Relaxed structures: P42/mnm TaO2(100) on I4/mcm Ta2B(101)

6 cells of TaO2(100) on 4 of Ta2B(101), with [001] along [010]; the film is strained by +1.6% and +1.1% in the plane and −1.9% along its normal. The learned potential PET-MAD placed the film on the substrate, for up to three pairs of terminations. DFT then relaxed up to 6 Å on each side of the interface, with the rest of the substrate held and the rest of the film rigid, and the same atoms of each slab alone.

The interface (28 B, 60 O and 86 Ta atoms), relaxed in r2SCAN+rVV10:
174
Lattice="-3.5038 4.5821 0 -11.9845 -9.1642 0 0 0 38.4" pbc="T T F"
Ta -14.603 -5.17 6.808
Ta -9.855 -5.17 6.808
Ta -8.611 -0.588 6.808
Ta -3.863 -0.588 6.808
B -10.033 -7.611 7.258
Ta -12.282 -7.032 7.3
B -8.789 -3.029 7.258
B -4.041 -3.029 7.258
Ta -11.037 -2.45 7.3
Ta -6.289 -2.45 7.3
B -2.796 1.553 7.258
Ta -5.045 2.133 7.3
Ta -12.218 -4.568 8.557
Ta -7.47 -4.568 8.557
Ta -6.225 0.014 8.557
Ta -1.477 0.014 8.557
B -11.022 -8.399 8.754
B -9.778 -3.817 8.754
B -5.03 -3.817 8.754
B -3.785 0.765 8.754
Ta -9.939 -6.295 9.223
Ta -8.695 -1.712 9.223
Ta -3.947 -1.712 9.223
Ta -2.702 2.87 9.223
Ta -12.347 -7.063 10.409
Ta -11.103 -2.481 10.409
Ta -6.355 -2.481 10.409
Ta -5.111 2.101 10.409
B -11.238 -4.946 10.853
B -6.49 -4.946 10.853
B -5.246 -0.363 10.853
B -0.498 -0.363 10.853
Ta -13.55 -4.277 11.03
Ta -8.802 -4.277 11.03
Ta -7.558 0.305 11.03
Ta -2.81 0.305 11.03
Ta -10.004 -6.438 12.284
Ta -8.759 -1.856 12.284
Ta -4.011 -1.856 12.284
Ta -2.767 2.726 12.284
B -12.378 -5.834 12.593
B -7.63 -5.834 12.593
B -6.385 -1.252 12.593
B -1.637 -1.252 12.593
Ta -12.417 -8.284 12.902
Ta -11.173 -3.701 12.902
Ta -6.425 -3.701 12.902
Ta -5.181 0.881 12.902
Ta -8.837 -4.303 14.125
Ta -7.587 0.281 14.124
Ta -13.582 -4.299 14.185
Ta -2.83 0.288 14.187
B -7.573 -2.133 14.336
B -13.567 -6.725 14.411
B -8.82 -6.726 14.354
B -2.831 -2.132 14.378
Ta -9.984 -1.611 14.747
Ta -11.22 -6.186 14.798
Ta -5.227 -1.601 14.755
Ta -3.96 2.995 14.794
Ta -6.563 -3.744 15.904
Ta -5.283 0.848 15.9
Ta -12.561 -8.316 16.008
Ta -11.351 -3.726 15.976
B -4.273 -3.222 16.338
B -9.011 -3.207 16.358
B -3.031 1.326 16.535
B -10.255 -7.809 16.552
Ta -8.876 -5.652 16.561
Ta -7.646 -1.09 16.557
Ta -13.627 -5.644 16.702
Ta -2.886 -1.116 16.658
B -9.945 -4.026 17.701
B -5.312 -4.042 17.825
B -4.092 0.596 17.924
B -11.244 -8.5 17.957
Ta -11.247 -6.164 18.02
Ta -10.003 -1.653 18.003
Ta -5.202 -1.694 18.062
Ta -7.725 -3.479 18.349
Ta -6.554 0.896 18.271
Ta -3.902 3.02 18.308
Ta -1.749 0.96 18.523
Ta -12.399 -3.359 18.605
O -11.007 -2.332 19.823
O -9.033 -4.575 19.99
O -4.707 -1.359 20.002
O -2.974 3.62 20.14
Ta -2.669 -1.562 20.177
O -6.472 1.002 20.221
Ta -12.969 -5.759 20.34
Ta -4.486 0.657 20.256
Ta -11.255 -8.073 20.372
O -1.291 1.406 20.403
Ta -7.234 -4.996 20.621
Ta -9.028 -2.719 20.637
O -12.998 -3.969 21.471
O -11.319 -6.293 21.581
O -3.089 -0.091 21.56
O -4.85 2.244 21.581
O -9.034 -0.935 21.69
O -7.377 -3.258 21.815
O -8.443 -5.936 22.12
O -10.239 -3.649 22.09
O -4.588 -2.924 22.248
O -6.262 -0.701 22.247
O -0.294 0.237 22.329
O -2.09 2.611 22.384
Ta -10.2 -5.456 22.974
Ta -11.947 -3.146 22.994
Ta -7.848 -0.038 23.02
Ta -2.07 0.756 23.033
Ta -6.191 -2.4 23.12
Ta -3.863 3.01 23.1
O -10.134 -7.223 24.062
O -11.884 -4.919 24.067
O -6.029 -4.159 24.129
O -7.848 -1.77 24.135
O -2.11 -1.033 24.083
O -3.809 1.176 24.073
O -9.021 -4.55 24.456
O -10.765 -2.265 24.451
O -5.035 -1.507 24.535
O -6.743 0.819 24.468
O -13 -7.608 24.563
O -14.801 -5.342 24.632
Ta -11.255 -8.079 25.494
Ta -13.007 -5.787 25.494
Ta -7.26 -5.024 25.494
Ta -9.012 -2.733 25.494
Ta -3.265 -1.969 25.494
Ta -5.017 0.322 25.494
O -11.287 -6.292 26.572
O -13.039 -4.001 26.572
O -7.292 -3.237 26.572
O -9.044 -0.946 26.572
O -3.297 -0.182 26.572
O -5.049 2.109 26.572
O -8.375 -5.878 26.926
O -10.127 -3.587 26.926
O -4.38 -2.824 26.926
O -6.132 -0.533 26.926
O -0.385 0.231 26.926
O -2.137 2.522 26.926
Ta -10.149 -5.418 27.915
Ta -11.901 -3.127 27.915
Ta -6.155 -2.363 27.915
Ta -7.906 -0.072 27.915
Ta -2.16 0.692 27.915
Ta -3.912 2.983 27.915
O -10.141 -7.225 29.009
O -11.893 -4.934 29.009
O -6.146 -4.17 29.009
O -7.898 -1.879 29.009
O -2.151 -1.116 29.009
O -3.903 1.175 29.009
O -9.121 -4.639 29.504
O -10.873 -2.348 29.504
O -5.126 -1.584 29.504
O -6.878 0.707 29.504
O -1.131 1.47 29.504
O -2.883 3.761 29.504
Ta -11.266 -8.093 30.275
Ta -13.018 -5.802 30.275
Ta -7.271 -5.039 30.275
Ta -9.023 -2.748 30.275
Ta -3.276 -1.984 30.275
Ta -5.028 0.307 30.275
O -11.854 -6.728 31.521
O -13.606 -4.437 31.521
O -7.859 -3.674 31.521
O -9.611 -1.383 31.521
O -3.864 -0.619 31.521
O -5.616 1.672 31.521

The strained slab of P42/mnm TaO2(100) alone (60 O and 30 Ta atoms), relaxed in r2SCAN+rVV10:
90
Lattice="-3.5038 4.5821 0 -11.9845 -9.1642 0 0 0 25.6" pbc="T T F"
O -12.243 -7.037 6.734
O -8.248 -3.982 6.734
O -4.253 -0.928 6.734
O -14.354 -4.998 7.035
O -10.359 -1.943 7.035
O -6.364 1.112 7.035
Ta -11.207 -7.995 8.066
Ta -12.999 -5.892 8.092
Ta -7.212 -4.94 8.066
Ta -9.005 -2.837 8.092
Ta -3.217 -1.885 8.066
Ta -5.01 0.218 8.092
O -12.848 -3.955 8.758
O -8.853 -0.9 8.758
O -4.858 2.155 8.758
O -11.177 -6.094 8.896
O -7.182 -3.04 8.896
O -3.187 0.015 8.897
O -8.314 -5.848 9.315
O -4.319 -2.793 9.315
O -0.324 0.262 9.315
O -10.125 -3.649 9.385
O -6.13 -0.595 9.385
O -2.135 2.46 9.386
Ta -10.036 -5.533 10.448
Ta -11.944 -3.056 10.404
Ta -6.042 -2.479 10.448
Ta -7.949 -0.002 10.404
Ta -2.047 0.576 10.448
Ta -3.954 3.053 10.404
O -11.871 -4.956 11.388
O -7.876 -1.901 11.389
O -3.882 1.153 11.388
O -10.16 -7.33 11.454
O -6.165 -4.276 11.454
O -2.171 -1.221 11.454
O -13.034 -7.592 11.817
O -14.727 -5.398 11.791
O -9.039 -4.537 11.817
O -10.732 -2.344 11.791
O -5.044 -1.482 11.817
O -6.737 0.711 11.791
Ta -11.264 -8.118 12.84
Ta -13.016 -5.827 12.84
Ta -7.269 -5.063 12.84
Ta -9.021 -2.772 12.84
Ta -3.275 -2.008 12.84
Ta -5.027 0.283 12.84
O -11.296 -6.331 13.918
O -13.048 -4.04 13.918
O -7.302 -3.277 13.918
O -9.053 -0.986 13.918
O -3.307 -0.222 13.918
O -5.059 2.069 13.918
O -8.384 -5.918 14.272
O -10.136 -3.627 14.272
O -4.389 -2.863 14.272
O -6.141 -0.572 14.272
O -0.395 0.192 14.272
O -2.147 2.483 14.272
Ta -10.159 -5.457 15.261
Ta -11.911 -3.166 15.261
Ta -6.164 -2.402 15.261
Ta -7.916 -0.111 15.261
Ta -2.169 0.653 15.261
Ta -3.921 2.944 15.261
O -10.15 -7.264 16.355
O -11.902 -4.973 16.355
O -6.155 -4.21 16.355
O -7.907 -1.919 16.355
O -2.161 -1.155 16.355
O -3.912 1.136 16.355
O -9.13 -4.679 16.85
O -10.882 -2.388 16.85
O -5.135 -1.624 16.85
O -6.887 0.667 16.85
O -1.14 1.431 16.85
O -2.892 3.722 16.85
Ta -11.275 -8.133 17.621
Ta -13.027 -5.842 17.621
Ta -7.281 -5.078 17.621
Ta -9.033 -2.787 17.621
Ta -3.286 -2.023 17.621
Ta -5.038 0.268 17.621
O -11.863 -6.768 18.867
O -13.615 -4.477 18.867
O -7.868 -3.713 18.867
O -9.62 -1.422 18.867
O -3.874 -0.658 18.867
O -5.625 1.633 18.867
